Relaxed surfaces of NiB (P42/nmc)

Miller indices refer to the conventional cell with roughly a = 2.9 Å, c = 14.6 Å. A slab's termination, or an adsorbate's site, needn't be the most stable one. Unless it was free, the lattice is the bulk crystal's, which may come from another functional.

A (112) slab (32 B and 32 Ni atoms), relaxed in r2SCAN:
64
Lattice="4.161 0 0 0 15.1941 0 0 0 20.7105" pbc="T T F"
B 0.052 1.129 7.063
B 3.185 4.92 7.054
B 4.109 8.726 7.063
B 0.976 12.517 7.054
Ni 2.072 1.603 7.231
Ni 1.033 5.404 7.247
Ni 2.089 9.2 7.231
Ni 3.128 13.001 7.247
Ni 4.155 3.087 7.548
B 2.101 3.631 7.488
B 1.029 7.43 7.544
Ni 0.006 10.684 7.548
B 2.06 11.228 7.488
B 3.132 15.027 7.544
Ni 3.159 6.889 7.553
Ni 1.002 14.486 7.553
B 2.097 0.499 8.925
B 1.077 4.289 8.927
B 2.064 8.096 8.925
B 3.084 11.887 8.927
Ni 4.158 1.067 9.176
Ni 3.138 4.858 9.166
Ni 0.003 8.664 9.176
Ni 1.023 12.455 9.166
Ni 2.101 2.541 9.593
Ni 1.051 6.341 9.603
Ni 2.06 10.138 9.593
Ni 3.11 13.938 9.603
B 0.011 3.074 9.711
B 3.131 6.882 9.705
B 4.15 10.671 9.711
B 1.03 14.479 9.705
B 3.131 3.754 11.006
B 0.011 7.562 11
B 1.03 11.351 11.006
B 4.15 15.159 11
Ni 2.06 0.498 11.118
Ni 1.051 4.295 11.107
Ni 2.101 8.095 11.118
Ni 3.11 11.892 11.107
Ni 0.003 1.972 11.534
Ni 3.138 5.778 11.544
Ni 4.158 9.569 11.534
Ni 1.023 13.375 11.544
B 2.064 2.54 11.786
B 1.077 6.347 11.783
B 2.097 10.137 11.786
B 3.084 13.944 11.783
B 1.029 3.206 13.167
Ni 3.159 3.747 13.158
B 2.101 7.005 13.222
Ni 4.155 7.549 13.163
B 3.132 10.803 13.167
Ni 1.002 11.344 13.158
B 2.06 14.602 13.222
Ni 0.006 15.146 13.163
Ni 2.089 1.436 13.479
Ni 1.033 5.232 13.464
Ni 2.072 9.033 13.479
Ni 3.128 12.829 13.464
B 4.109 1.91 13.648
B 0.052 9.507 13.648
B 3.185 5.716 13.656
B 0.976 13.314 13.656

A (112) slab with H added as an adsorbate (64 B, 1 H and 64 Ni atoms), relaxed in r2SCAN with the first 64 atoms held:
129
Lattice="8.3221 0 0 0 15.1941 0 0 0 20.7105" pbc="T T F"
B 0.052 1.129 5.813
B 4.213 1.129 5.813
B 3.185 4.92 5.804
B 7.346 4.92 5.804
B 4.109 8.726 5.813
B 8.27 8.726 5.813
B 0.976 12.517 5.804
B 5.137 12.517 5.804
Ni 2.072 1.603 5.981
Ni 6.233 1.603 5.981
Ni 1.033 5.404 5.997
Ni 5.194 5.404 5.997
Ni 2.089 9.2 5.981
Ni 6.25 9.2 5.981
Ni 3.128 13.001 5.997
Ni 7.289 13.001 5.997
B 2.101 3.631 6.238
B 6.262 3.631 6.238
B 2.06 11.228 6.238
B 6.221 11.228 6.238
Ni 4.155 3.087 6.298
Ni 8.316 3.087 6.298
Ni 3.159 6.889 6.303
Ni 7.32 6.889 6.303
B 1.029 7.43 6.294
B 5.19 7.43 6.294
Ni 0.006 10.684 6.298
Ni 4.167 10.684 6.298
Ni 1.002 14.486 6.303
Ni 5.163 14.486 6.303
B 3.132 15.027 6.294
B 7.293 15.027 6.294
B 2.097 0.499 7.675
B 6.258 0.499 7.675
B 1.077 4.289 7.677
B 5.238 4.289 7.677
B 2.064 8.096 7.675
B 6.225 8.096 7.675
B 3.084 11.887 7.677
B 7.245 11.887 7.677
Ni 4.158 1.067 7.926
Ni 8.319 1.067 7.926
Ni 3.138 4.858 7.916
Ni 7.299 4.858 7.916
Ni 0.003 8.664 7.926
Ni 4.164 8.664 7.926
Ni 1.023 12.455 7.916
Ni 5.184 12.455 7.916
Ni 2.101 2.541 8.343
Ni 6.262 2.541 8.343
Ni 2.06 10.138 8.343
Ni 6.221 10.138 8.343
Ni 1.051 6.341 8.353
Ni 5.212 6.341 8.353
Ni 3.11 13.938 8.353
Ni 7.271 13.938 8.353
B 0.011 3.074 8.461
B 4.173 3.074 8.461
B 3.131 6.882 8.455
B 7.292 6.882 8.455
B 4.15 10.671 8.461
B 8.311 10.671 8.461
B 1.03 14.479 8.455
B 5.191 14.479 8.455
B 4.18 7.558 9.747
B 1.032 11.36 9.749
B 4.152 15.162 9.748
B 8.309 15.165 9.748
B 3.132 3.752 9.755
B 7.288 3.752 9.752
B 0.013 7.57 9.757
B 5.196 11.354 9.754
Ni 2.062 0.504 9.865
Ni 6.223 0.498 9.868
Ni 1.051 4.293 9.855
Ni 5.209 4.292 9.851
Ni 2.105 8.091 9.889
Ni 6.274 8.101 9.869
Ni 3.113 11.895 9.853
Ni 7.281 11.889 9.857
Ni 0.004 1.976 10.281
Ni 4.168 1.973 10.283
Ni 3.141 5.775 10.289
Ni 7.286 5.767 10.265
Ni 0.032 9.573 10.333
Ni 4.171 9.57 10.278
Ni 1.026 13.397 10.277
Ni 5.185 13.376 10.292
B 2.064 2.541 10.532
B 6.223 2.539 10.533
B 1.074 6.333 10.524
B 5.243 6.347 10.531
B 2.104 10.141 10.524
B 6.269 10.146 10.538
B 7.246 13.944 10.533
B 3.085 13.951 10.529
Ni 1.011 11.401 11.846
B 1.026 3.206 11.913
B 5.188 3.205 11.914
Ni 3.157 3.745 11.906
Ni 7.317 3.745 11.905
B 2.11 6.993 11.926
Ni 4.154 7.544 11.908
Ni 8.29 7.517 11.872
B 3.136 10.816 11.895
B 7.301 10.783 11.919
Ni 5.154 11.345 11.907
Ni 0.003 15.152 11.911
Ni 4.168 15.15 11.909
B 6.253 7.005 11.973
B 2.062 14.612 11.97
B 6.22 14.604 11.973
Ni 2.087 1.44 12.228
Ni 6.247 1.437 12.229
Ni 1.033 5.23 12.205
Ni 5.192 5.228 12.211
Ni 2.082 9.027 12.225
Ni 6.201 9.03 12.228
Ni 3.132 12.838 12.205
Ni 7.285 12.833 12.209
B 4.107 1.91 12.399
B 8.266 1.913 12.398
B 3.182 5.711 12.404
B 7.336 5.709 12.391
B 4.194 9.506 12.4
B 0.974 13.329 12.397
B 5.136 13.314 12.403
B 0.019 9.528 12.499
H 0.79 9.298 13.475

A (112) slab with CO added as an adsorbate (64 B, 1 C, 64 Ni and 1 O atoms), relaxed in r2SCAN with the first 64 atoms held:
130
Lattice="8.3221 0 0 0 15.1941 0 0 0 20.7105" pbc="T T F"
B 0.052 1.129 5.813
B 4.213 1.129 5.813
B 3.185 4.92 5.804
B 7.346 4.92 5.804
B 4.109 8.726 5.813
B 8.27 8.726 5.813
B 0.976 12.517 5.804
B 5.137 12.517 5.804
Ni 2.072 1.603 5.981
Ni 6.233 1.603 5.981
Ni 1.033 5.404 5.997
Ni 5.194 5.404 5.997
Ni 2.089 9.2 5.981
Ni 6.25 9.2 5.981
Ni 3.128 13.001 5.997
Ni 7.289 13.001 5.997
B 2.101 3.631 6.238
B 6.262 3.631 6.238
B 2.06 11.228 6.238
B 6.221 11.228 6.238
Ni 4.155 3.087 6.298
Ni 8.316 3.087 6.298
Ni 3.159 6.889 6.303
Ni 7.32 6.889 6.303
B 1.029 7.43 6.294
B 5.19 7.43 6.294
Ni 0.006 10.684 6.298
Ni 4.167 10.684 6.298
Ni 1.002 14.486 6.303
Ni 5.163 14.486 6.303
B 3.132 15.027 6.294
B 7.293 15.027 6.294
B 2.097 0.499 7.675
B 6.258 0.499 7.675
B 1.077 4.289 7.677
B 5.238 4.289 7.677
B 2.064 8.096 7.675
B 6.225 8.096 7.675
B 3.084 11.887 7.677
B 7.245 11.887 7.677
Ni 4.158 1.067 7.926
Ni 8.319 1.067 7.926
Ni 3.138 4.858 7.916
Ni 7.299 4.858 7.916
Ni 0.003 8.664 7.926
Ni 4.164 8.664 7.926
Ni 1.023 12.455 7.916
Ni 5.184 12.455 7.916
Ni 2.101 2.541 8.343
Ni 6.262 2.541 8.343
Ni 2.06 10.138 8.343
Ni 6.221 10.138 8.343
Ni 1.051 6.341 8.353
Ni 5.212 6.341 8.353
Ni 3.11 13.938 8.353
Ni 7.271 13.938 8.353
B 0.011 3.074 8.461
B 4.173 3.074 8.461
B 3.131 6.882 8.455
B 7.292 6.882 8.455
B 4.15 10.671 8.461
B 8.311 10.671 8.461
B 1.03 14.479 8.455
B 5.191 14.479 8.455
B 0.012 7.561 9.749
B 4.172 7.562 9.749
B 4.149 15.161 9.745
B 8.31 15.168 9.75
B 3.131 3.758 9.755
B 7.291 3.76 9.753
B 5.188 11.348 9.751
B 1.027 11.353 9.762
Ni 2.053 0.492 9.87
Ni 6.22 0.502 9.866
Ni 1.053 4.299 9.858
Ni 5.211 4.297 9.858
Ni 2.1 8.095 9.867
Ni 6.261 8.094 9.865
Ni 3.099 11.896 9.854
Ni 7.266 11.888 9.85
Ni 0.006 1.987 10.27
Ni 4.163 1.978 10.279
Ni 3.139 5.781 10.294
Ni 7.299 5.781 10.293
Ni 4.155 9.57 10.283
Ni 8.315 9.566 10.277
Ni 5.181 13.376 10.291
Ni 0.993 13.385 10.352
B 2.061 2.544 10.533
B 6.224 2.545 10.533
B 1.079 6.346 10.533
B 5.239 6.347 10.532
B 2.1 10.131 10.526
B 6.258 10.129 10.527
B 3.079 13.941 10.523
B 7.24 13.948 10.518
B 1.023 3.208 11.915
B 5.184 3.213 11.911
Ni 3.157 3.749 11.907
Ni 7.312 3.756 11.904
Ni 4.156 7.55 11.911
Ni 8.319 7.548 11.912
B 3.131 10.806 11.912
B 7.294 10.789 11.901
Ni 1.008 11.314 11.894
Ni 5.17 11.335 11.899
B 2.064 14.603 11.927
Ni 4.173 15.153 11.904
Ni 8.3 15.19 11.883
B 2.102 7.007 11.974
B 6.262 7.006 11.972
B 6.219 14.621 11.977
Ni 2.091 1.442 12.216
Ni 6.237 1.45 12.232
Ni 1.032 5.235 12.215
Ni 5.191 5.237 12.213
Ni 2.078 9.032 12.232
Ni 6.234 9.031 12.23
Ni 3.167 12.829 12.209
Ni 7.245 12.819 12.187
B 4.103 1.913 12.397
B 8.259 1.923 12.398
B 3.184 5.718 12.407
B 7.346 5.72 12.407
B 0.059 9.505 12.396
B 4.213 9.508 12.396
B 5.152 13.314 12.409
B 1.052 13.356 12.608
C 0.462 13.318 13.966
O 0.079 13.278 15.052

A (112) slab with CO added as an adsorbate (64 B, 1 C, 64 Ni and 1 O atoms), relaxed in r2SCAN with the first 64 atoms held:
130
Lattice="8.3221 0 0 0 15.1941 0 0 0 20.7105" pbc="T T F"
B 0.052 1.129 5.813
B 4.213 1.129 5.813
B 3.185 4.92 5.804
B 7.346 4.92 5.804
B 4.109 8.726 5.813
B 8.27 8.726 5.813
B 0.976 12.517 5.804
B 5.137 12.517 5.804
Ni 2.072 1.603 5.981
Ni 6.233 1.603 5.981
Ni 1.033 5.404 5.997
Ni 5.194 5.404 5.997
Ni 2.089 9.2 5.981
Ni 6.25 9.2 5.981
Ni 3.128 13.001 5.997
Ni 7.289 13.001 5.997
B 2.101 3.631 6.238
B 6.262 3.631 6.238
B 2.06 11.228 6.238
B 6.221 11.228 6.238
Ni 4.155 3.087 6.298
Ni 8.316 3.087 6.298
Ni 3.159 6.889 6.303
Ni 7.32 6.889 6.303
B 1.029 7.43 6.294
B 5.19 7.43 6.294
Ni 0.006 10.684 6.298
Ni 4.167 10.684 6.298
Ni 1.002 14.486 6.303
Ni 5.163 14.486 6.303
B 3.132 15.027 6.294
B 7.293 15.027 6.294
B 2.097 0.499 7.675
B 6.258 0.499 7.675
B 1.077 4.289 7.677
B 5.238 4.289 7.677
B 2.064 8.096 7.675
B 6.225 8.096 7.675
B 3.084 11.887 7.677
B 7.245 11.887 7.677
Ni 4.158 1.067 7.926
Ni 8.319 1.067 7.926
Ni 3.138 4.858 7.916
Ni 7.299 4.858 7.916
Ni 0.003 8.664 7.926
Ni 4.164 8.664 7.926
Ni 1.023 12.455 7.916
Ni 5.184 12.455 7.916
Ni 2.101 2.541 8.343
Ni 6.262 2.541 8.343
Ni 2.06 10.138 8.343
Ni 6.221 10.138 8.343
Ni 1.051 6.341 8.353
Ni 5.212 6.341 8.353
Ni 3.11 13.938 8.353
Ni 7.271 13.938 8.353
B 0.011 3.074 8.461
B 4.173 3.074 8.461
B 3.131 6.882 8.455
B 7.292 6.882 8.455
B 4.15 10.671 8.461
B 8.311 10.671 8.461
B 1.03 14.479 8.455
B 5.191 14.479 8.455
B 4.177 7.558 9.747
B 1.03 11.359 9.749
B 4.151 15.162 9.749
B 8.31 15.166 9.748
B 3.132 3.753 9.754
B 7.29 3.753 9.752
B 0.013 7.566 9.758
B 5.193 11.355 9.751
Ni 2.063 0.503 9.866
Ni 6.223 0.501 9.868
Ni 1.05 4.295 9.857
Ni 5.212 4.294 9.851
Ni 2.101 8.091 9.865
Ni 6.27 8.098 9.861
Ni 3.111 11.895 9.855
Ni 7.283 11.89 9.859
Ni 0.006 1.976 10.282
Ni 4.168 1.975 10.284
Ni 3.137 5.776 10.292
Ni 7.291 5.775 10.28
Ni 0.022 9.577 10.347
Ni 4.16 9.569 10.282
Ni 1.023 13.393 10.277
Ni 5.185 13.38 10.288
B 2.064 2.541 10.533
B 6.225 2.54 10.533
B 1.073 6.335 10.528
B 5.243 6.343 10.531
B 2.101 10.139 10.52
B 6.263 10.146 10.531
B 3.085 13.948 10.531
B 7.245 13.947 10.532
B 1.028 3.205 11.916
B 5.189 3.207 11.912
Ni 3.159 3.745 11.907
Ni 7.32 3.746 11.906
B 2.104 6.991 11.94
Ni 4.149 7.536 11.902
Ni 8.297 7.512 11.89
B 3.131 10.816 11.911
B 7.282 10.792 11.92
Ni 1.016 11.394 11.851
Ni 5.15 11.353 11.899
Ni 0.003 15.152 11.911
Ni 4.166 15.153 11.91
B 6.256 7.005 11.988
B 2.059 14.612 11.965
B 6.219 14.605 11.971
Ni 2.086 1.441 12.229
Ni 6.247 1.439 12.23
Ni 1.039 5.226 12.216
Ni 5.194 5.231 12.214
Ni 2.104 9.02 12.213
Ni 6.174 9.024 12.212
Ni 3.128 12.839 12.213
Ni 7.284 12.832 12.205
B 4.106 1.912 12.399
B 8.267 1.912 12.399
B 3.184 5.709 12.406
B 7.343 5.711 12.402
B 4.193 9.508 12.401
B 0.974 13.323 12.398
B 5.135 13.316 12.401
B 8.283 9.531 12.594
C 0.593 9.473 13.933
O 0.978 9.428 15.021

A (112) slab (64 B and 64 Ni atoms), relaxed in HSE06+D4 with the first 64 atoms held:
128
Lattice="8.3221 0 0 0 15.1941 0 0 0 20.7105" pbc="T T F"
B 0.052 1.129 5.813
B 4.213 1.129 5.813
B 3.185 4.92 5.804
B 7.346 4.92 5.804
B 4.109 8.726 5.813
B 8.27 8.726 5.813
B 0.976 12.517 5.804
B 5.137 12.517 5.804
Ni 2.072 1.603 5.981
Ni 6.233 1.603 5.981
Ni 1.033 5.404 5.997
Ni 5.194 5.404 5.997
Ni 2.089 9.2 5.981
Ni 6.25 9.2 5.981
Ni 3.128 13.001 5.997
Ni 7.289 13.001 5.997
B 2.101 3.631 6.238
B 6.262 3.631 6.238
B 2.06 11.228 6.238
B 6.221 11.228 6.238
Ni 4.155 3.087 6.298
Ni 8.316 3.087 6.298
Ni 3.159 6.889 6.303
Ni 7.32 6.889 6.303
B 1.029 7.43 6.294
B 5.19 7.43 6.294
Ni 0.006 10.684 6.298
Ni 4.167 10.684 6.298
Ni 1.002 14.486 6.303
Ni 5.163 14.486 6.303
B 3.132 15.027 6.294
B 7.293 15.027 6.294
B 2.097 0.499 7.675
B 6.258 0.499 7.675
B 1.077 4.289 7.677
B 5.238 4.289 7.677
B 2.064 8.096 7.675
B 6.225 8.096 7.675
B 3.084 11.887 7.677
B 7.245 11.887 7.677
Ni 4.158 1.067 7.926
Ni 8.319 1.067 7.926
Ni 3.138 4.858 7.916
Ni 7.299 4.858 7.916
Ni 0.003 8.664 7.926
Ni 4.164 8.664 7.926
Ni 1.023 12.455 7.916
Ni 5.184 12.455 7.916
Ni 2.101 2.541 8.343
Ni 6.262 2.541 8.343
Ni 2.06 10.138 8.343
Ni 6.221 10.138 8.343
Ni 1.051 6.341 8.353
Ni 5.212 6.341 8.353
Ni 3.11 13.938 8.353
Ni 7.271 13.938 8.353
B 0.011 3.074 8.461
B 4.173 3.074 8.461
B 3.131 6.882 8.455
B 7.292 6.882 8.455
B 4.15 10.671 8.461
B 8.311 10.671 8.461
B 1.03 14.479 8.455
B 5.191 14.479 8.455
B 3.13 3.756 9.726
B 7.291 3.756 9.726
B 0.022 7.572 9.716
B 4.183 7.572 9.716
B 1.031 11.353 9.726
B 5.192 11.353 9.726
B 4.139 15.169 9.716
B 8.3 15.169 9.716
Ni 2.045 0.509 9.839
Ni 6.206 0.509 9.839
Ni 1.047 4.307 9.825
Ni 5.208 4.307 9.825
Ni 2.116 8.106 9.839
Ni 6.277 8.106 9.839
Ni 3.114 11.904 9.825
Ni 7.275 11.904 9.825
Ni 4.15 1.98 10.24
Ni 8.311 1.98 10.24
Ni 3.147 5.787 10.25
Ni 7.308 5.787 10.25
Ni 0.011 9.577 10.24
Ni 4.172 9.577 10.24
Ni 1.014 13.384 10.25
Ni 5.175 13.384 10.25
B 2.058 2.564 10.508
B 6.219 2.564 10.508
B 1.093 6.379 10.511
B 5.254 6.379 10.511
B 2.103 10.161 10.508
B 6.264 10.161 10.508
B 3.068 13.976 10.511
B 7.229 13.976 10.511
B 0.995 3.247 11.801
B 5.156 3.247 11.801
Ni 3.156 3.793 11.848
Ni 7.318 3.793 11.848
B 3.166 10.844 11.801
B 7.327 10.844 11.801
Ni 1.005 11.391 11.848
Ni 5.166 11.391 11.848
B 2.145 7.045 11.862
B 6.306 7.045 11.862
Ni 0.023 7.592 11.856
Ni 4.184 7.592 11.856
B 2.016 14.642 11.862
B 6.177 14.642 11.862
Ni 4.138 15.189 11.856
Ni 8.299 15.189 11.856
Ni 2.045 1.47 12.186
Ni 6.206 1.47 12.186
Ni 1.051 5.262 12.164
Ni 5.212 5.262 12.164
Ni 2.116 9.067 12.186
Ni 6.277 9.067 12.186
Ni 3.11 12.859 12.164
Ni 7.271 12.859 12.164
B 4.071 1.954 12.305
B 8.232 1.954 12.305
B 3.231 5.769 12.317
B 7.392 5.769 12.317
B 0.09 9.551 12.305
B 4.251 9.551 12.305
B 0.93 13.366 12.317
B 5.091 13.366 12.317

A (112) slab with H added as an adsorbate (64 B, 1 H and 64 Ni atoms), relaxed in HSE06+D4 with the first 64 atoms held:
129
Lattice="8.3221 0 0 0 15.1941 0 0 0 20.7105" pbc="T T F"
B 0.052 1.129 5.813
B 4.213 1.129 5.813
B 3.185 4.92 5.804
B 7.346 4.92 5.804
B 4.109 8.726 5.813
B 8.27 8.726 5.813
B 0.976 12.517 5.804
B 5.137 12.517 5.804
Ni 2.072 1.603 5.981
Ni 6.233 1.603 5.981
Ni 1.033 5.404 5.997
Ni 5.194 5.404 5.997
Ni 2.089 9.2 5.981
Ni 6.25 9.2 5.981
Ni 3.128 13.001 5.997
Ni 7.289 13.001 5.997
B 2.101 3.631 6.238
B 6.262 3.631 6.238
B 2.06 11.228 6.238
B 6.221 11.228 6.238
Ni 4.155 3.087 6.298
Ni 8.316 3.087 6.298
Ni 3.159 6.889 6.303
Ni 7.32 6.889 6.303
B 1.029 7.43 6.294
B 5.19 7.43 6.294
Ni 0.006 10.684 6.298
Ni 4.167 10.684 6.298
Ni 1.002 14.486 6.303
Ni 5.163 14.486 6.303
B 3.132 15.027 6.294
B 7.293 15.027 6.294
B 2.097 0.499 7.675
B 6.258 0.499 7.675
B 1.077 4.289 7.677
B 5.238 4.289 7.677
B 2.064 8.096 7.675
B 6.225 8.096 7.675
B 3.084 11.887 7.677
B 7.245 11.887 7.677
Ni 4.158 1.067 7.926
Ni 8.319 1.067 7.926
Ni 3.138 4.858 7.916
Ni 7.299 4.858 7.916
Ni 0.003 8.664 7.926
Ni 4.164 8.664 7.926
Ni 1.023 12.455 7.916
Ni 5.184 12.455 7.916
Ni 2.101 2.541 8.343
Ni 6.262 2.541 8.343
Ni 2.06 10.138 8.343
Ni 6.221 10.138 8.343
Ni 1.051 6.341 8.353
Ni 5.212 6.341 8.353
Ni 3.11 13.938 8.353
Ni 7.271 13.938 8.353
B 0.011 3.074 8.461
B 4.173 3.074 8.461
B 3.131 6.882 8.455
B 7.292 6.882 8.455
B 4.15 10.671 8.461
B 8.311 10.671 8.461
B 1.03 14.479 8.455
B 5.191 14.479 8.455
B 3.133 3.753 9.726
B 7.289 3.751 9.722
B 0.025 7.585 9.735
B 4.193 7.565 9.712
B 1.034 11.369 9.724
B 5.193 11.356 9.722
B 4.142 15.171 9.714
B 8.298 15.173 9.714
Ni 2.047 0.514 9.837
Ni 6.21 0.507 9.841
Ni 1.048 4.302 9.822
Ni 5.207 4.301 9.817
Ni 6.298 8.113 9.842
Ni 3.112 11.905 9.822
Ni 7.285 11.898 9.826
Ni 2.118 8.102 9.854
Ni 4.157 1.978 10.238
Ni 8.312 1.981 10.239
Ni 3.153 5.78 10.245
Ni 7.293 5.768 10.217
Ni 4.187 9.576 10.233
Ni 1.017 13.404 10.239
Ni 5.176 13.385 10.248
Ni 0.05 9.587 10.281
B 2.061 2.567 10.506
B 6.22 2.56 10.505
B 1.091 6.369 10.51
B 5.266 6.384 10.508
B 2.108 10.163 10.495
B 6.275 10.175 10.509
B 3.069 13.987 10.51
B 7.233 13.975 10.515
B 0.996 3.245 11.798
B 5.16 3.248 11.802
Ni 3.161 3.789 11.846
Ni 7.317 3.79 11.844
B 2.158 7.035 11.825
B 6.304 7.045 11.847
Ni 4.181 7.582 11.847
B 7.333 10.824 11.814
B 3.165 10.863 11.781
Ni 1.011 11.441 11.799
Ni 5.152 11.391 11.848
Ni 8.298 0.002 11.857
Ni 0.024 7.565 11.851
B 6.181 14.645 11.869
B 2.021 14.654 11.864
Ni 4.147 15.192 11.855
Ni 2.051 1.474 12.186
Ni 6.206 1.472 12.187
Ni 1.052 5.254 12.151
Ni 5.219 5.256 12.161
Ni 2.138 9.06 12.175
Ni 6.228 9.068 12.174
Ni 3.118 12.87 12.153
Ni 7.269 12.861 12.164
B 4.075 1.952 12.304
B 8.23 1.956 12.306
B 3.233 5.757 12.311
B 7.381 5.756 12.298
B 4.223 9.549 12.305
B 0.925 13.382 12.309
B 5.095 13.362 12.316
B 0.055 9.59 12.387
H 0.702 9.104 13.351

A (112) slab with CO added as an adsorbate (64 B, 1 C, 64 Ni and 1 O atoms), relaxed in HSE06+D4 with the first 64 atoms held:
130
Lattice="8.3221 0 0 0 15.1941 0 0 0 20.7105" pbc="T T F"
B 0.052 1.129 5.813
B 4.213 1.129 5.813
B 3.185 4.92 5.804
B 7.346 4.92 5.804
B 4.109 8.726 5.813
B 8.27 8.726 5.813
B 0.976 12.517 5.804
B 5.137 12.517 5.804
Ni 2.072 1.603 5.981
Ni 6.233 1.603 5.981
Ni 1.033 5.404 5.997
Ni 5.194 5.404 5.997
Ni 2.089 9.2 5.981
Ni 6.25 9.2 5.981
Ni 3.128 13.001 5.997
Ni 7.289 13.001 5.997
B 2.101 3.631 6.238
B 6.262 3.631 6.238
B 2.06 11.228 6.238
B 6.221 11.228 6.238
Ni 4.155 3.087 6.298
Ni 8.316 3.087 6.298
Ni 3.159 6.889 6.303
Ni 7.32 6.889 6.303
B 1.029 7.43 6.294
B 5.19 7.43 6.294
Ni 0.006 10.684 6.298
Ni 4.167 10.684 6.298
Ni 1.002 14.486 6.303
Ni 5.163 14.486 6.303
B 3.132 15.027 6.294
B 7.293 15.027 6.294
B 2.097 0.499 7.675
B 6.258 0.499 7.675
B 1.077 4.289 7.677
B 5.238 4.289 7.677
B 2.064 8.096 7.675
B 6.225 8.096 7.675
B 3.084 11.887 7.677
B 7.245 11.887 7.677
Ni 4.158 1.067 7.926
Ni 8.319 1.067 7.926
Ni 3.138 4.858 7.916
Ni 7.299 4.858 7.916
Ni 0.003 8.664 7.926
Ni 4.164 8.664 7.926
Ni 1.023 12.455 7.916
Ni 5.184 12.455 7.916
Ni 2.101 2.541 8.343
Ni 6.262 2.541 8.343
Ni 2.06 10.138 8.343
Ni 6.221 10.138 8.343
Ni 1.051 6.341 8.353
Ni 5.212 6.341 8.353
Ni 3.11 13.938 8.353
Ni 7.271 13.938 8.353
B 0.011 3.074 8.461
B 4.173 3.074 8.461
B 3.131 6.882 8.455
B 7.292 6.882 8.455
B 4.15 10.671 8.461
B 8.311 10.671 8.461
B 1.03 14.479 8.455
B 5.191 14.479 8.455
B 3.132 3.757 9.726
B 7.29 3.762 9.726
B 0.023 7.57 9.715
B 4.181 7.571 9.715
B 5.189 11.349 9.72
B 1.028 11.355 9.734
B 4.141 15.174 9.709
B 8.3 15.183 9.716
Ni 2.041 0.505 9.841
Ni 6.207 0.511 9.842
Ni 1.05 4.309 9.826
Ni 5.208 4.308 9.825
Ni 2.113 8.104 9.841
Ni 6.273 8.103 9.839
Ni 3.099 11.907 9.816
Ni 7.269 11.897 9.816
Ni 4.151 1.985 10.236
Ni 8.313 1.995 10.227
Ni 7.309 5.787 10.25
Ni 0.004 9.57 10.232
Ni 4.169 9.576 10.241
Ni 5.169 13.382 10.244
Ni 3.149 5.788 10.252
Ni 0.982 13.403 10.304
B 2.056 2.568 10.509
B 6.219 2.567 10.508
B 1.093 6.375 10.511
B 5.253 6.375 10.509
B 6.264 10.149 10.496
B 2.102 10.153 10.502
B 3.063 13.965 10.488
B 7.224 13.974 10.487
Ni 8.263 0.036 11.829
B 0.986 3.246 11.802
B 5.151 3.253 11.798
Ni 3.156 3.791 11.848
Ni 7.307 3.799 11.843
B 3.156 10.846 11.797
B 7.324 10.833 11.789
Ni 1.003 11.354 11.849
Ni 5.172 11.378 11.835
B 2.02 14.655 11.812
Ni 4.147 15.189 11.844
B 2.142 7.045 11.868
B 6.3 7.048 11.863
Ni 0.02 7.588 11.854
Ni 4.183 7.59 11.854
B 6.184 14.667 11.88
Ni 3.145 12.857 12.148
Ni 7.224 12.851 12.121
Ni 2.048 1.474 12.176
Ni 6.19 1.485 12.197
Ni 1.045 5.262 12.164
Ni 5.208 5.265 12.164
Ni 2.116 9.058 12.192
Ni 6.278 9.068 12.189
B 4.066 1.952 12.304
B 8.216 1.961 12.309
B 3.228 5.766 12.318
B 7.387 5.768 12.318
B 0.094 9.542 12.302
B 4.241 9.551 12.304
B 5.116 13.36 12.313
B 1.001 13.429 12.509
C 0.742 13.346 13.964
O 0.544 13.27 15.082
